Relaxed structures: Ta10W

Films of Ta10W with (100) faces were cut to different thicknesses. Each has the bulk's composition, and bare surfaces. Indices refer to the conventional cell of the ordered crystal (C2/m). On the cubic axes of the simpler crystal in which Ta and W aren't told apart, (100) is of the type {611}. The in-plane lattice was held at the bulk's, and all atoms relaxed.

The (100) surface of Ta10W (C2/m), 5.8 Å film, relaxed in r2SCAN:
11
Lattice="4.6549 0 0 0 7.165 0 0 0 18.2855" pbc="T T F"
Ta 0 6.591 6.631
Ta 2.327 1.507 7.191
Ta 0 3.829 7.699
Ta 2.327 5.952 8.038
Ta 0 1.112 8.616
W 2.327 3.392 9.143
Ta 0 5.672 9.669
Ta 2.327 0.832 10.247
Ta 0 2.955 10.586
Ta 2.327 5.277 11.095
Ta 0 0.193 11.655

The (100) surface of Ta10W (C2/m), 5.8 Å film, relaxed in PBEsol:
11
Lattice="4.6162 0 0 0 7.1188 0 0 0 18.2855" pbc="T T F"
Ta 0 6.555 6.649
Ta 2.308 1.498 7.194
Ta 0 3.801 7.69
Ta 2.308 5.915 8.046
Ta 0 1.11 8.632
W 2.308 3.37 9.143
Ta 0 5.631 9.654
Ta 2.308 0.825 10.239
Ta 0 2.94 10.596
Ta 2.308 5.243 11.092
Ta 0 0.185 11.636

The (100) surface of Ta10W (C2/m), 11.7 Å film, relaxed in r2SCAN:
22
Lattice="4.6549 0 0 0 7.165 0 0 0 24.1248" pbc="T T F"
Ta 0 6.595 6.644
Ta 2.327 1.621 7.196
Ta 0 3.894 7.638
Ta 2.327 6.031 8.018
Ta 0 1.186 8.57
W 2.327 3.44 9.104
Ta 0 5.737 9.62
Ta 2.327 0.819 10.175
Ta 0 3.052 10.677
Ta 2.327 5.275 11.245
Ta 0 0.366 11.783
Ta 2.327 2.646 12.342
Ta 0 4.901 12.88
Ta 2.327 7.124 13.448
Ta 0 2.193 13.95
Ta 2.327 4.44 14.505
W 0 6.736 15.021
Ta 2.327 1.825 15.554
Ta 0 4.145 16.106
Ta 2.327 6.282 16.487
Ta 0 1.39 16.928
Ta 2.327 3.581 17.481

The (100) surface of Ta10W (C2/m), 11.7 Å film, relaxed in PBEsol:
22
Lattice="4.6162 0 0 0 7.1188 0 0 0 24.1248" pbc="T T F"
Ta 0 6.555 6.679
Ta 2.308 1.602 7.214
Ta 0 3.87 7.648
Ta 2.308 5.992 8.048
Ta 0 1.183 8.603
W 2.308 3.417 9.122
Ta 0 5.689 9.637
Ta 2.308 0.807 10.191
Ta 0 3.03 10.693
Ta 2.308 5.236 11.251
Ta 0 0.363 11.789
Ta 2.308 2.629 12.336
Ta 0 4.875 12.874
Ta 2.308 7.081 13.431
Ta 0 2.185 13.934
Ta 2.308 4.422 14.488
W 0 6.693 15.003
Ta 2.308 1.809 15.521
Ta 0 4.119 16.077
Ta 2.308 6.241 16.476
Ta 0 1.39 16.911
Ta 2.308 3.555 17.446

The (100) surface of Ta10W (C2/m), 17.5 Å film, relaxed in r2SCAN:
33
Lattice="4.6549 0 0 0 7.165 0 0 0 29.9641" pbc="T T F"
Ta 0 6.565 6.631
Ta 2.327 1.583 7.186
Ta 0 3.865 7.626
Ta 2.327 6.008 8.009
Ta 0 1.166 8.553
W 2.327 3.42 9.087
Ta 0 5.723 9.599
Ta 2.327 0.809 10.155
Ta 0 3.044 10.66
Ta 2.327 5.267 11.222
Ta 0 0.374 11.782
Ta 2.327 2.627 12.337
Ta 0 4.915 12.857
Ta 2.327 7.153 13.411
Ta 0 2.221 13.922
Ta 2.327 4.491 14.436
W 0 6.784 14.982
Ta 2.327 1.912 15.528
Ta 0 4.183 16.042
Ta 2.327 6.415 16.553
Ta 0 1.489 17.107
Ta 2.327 3.776 17.627
Ta 0 6.029 18.182
Ta 2.327 1.137 18.742
Ta 0 3.359 19.304
Ta 2.327 5.595 19.809
Ta 0 0.681 20.365
W 2.327 2.983 20.878
Ta 0 5.238 21.411
Ta 2.327 0.395 21.955
Ta 0 2.538 22.338
Ta 2.327 4.821 22.778
Ta 0 7.004 23.333

The (100) surface of Ta10W (C2/m), 17.5 Å film, relaxed in PBEsol:
33
Lattice="4.6162 0 0 0 7.1188 0 0 0 29.9641" pbc="T T F"
Ta 0 6.513 6.685
Ta 2.308 1.558 7.225
Ta 0 3.834 7.66
Ta 2.308 5.96 8.058
Ta 0 1.151 8.605
W 2.308 3.387 9.125
Ta 0 5.666 9.638
Ta 2.308 0.787 10.191
Ta 0 3.009 10.698
Ta 2.308 5.218 11.251
Ta 0 0.359 11.809
Ta 2.308 2.607 12.353
Ta 0 4.88 12.87
Ta 2.308 7.103 13.416
Ta 0 2.21 13.923
Ta 2.308 4.47 14.44
W 0 6.74 14.982
Ta 2.308 1.892 15.525
Ta 0 4.152 16.041
Ta 2.308 6.378 16.548
Ta 0 1.483 17.094
Ta 2.308 3.755 17.611
Ta 0 6.003 18.155
Ta 2.308 1.144 18.713
Ta 0 3.353 19.266
Ta 2.308 5.575 19.773
Ta 0 0.696 20.327
W 2.308 2.976 20.839
Ta 0 5.211 21.359
Ta 2.308 0.402 21.906
Ta 0 2.528 22.304
Ta 2.308 4.804 22.739
Ta 0 6.968 23.279
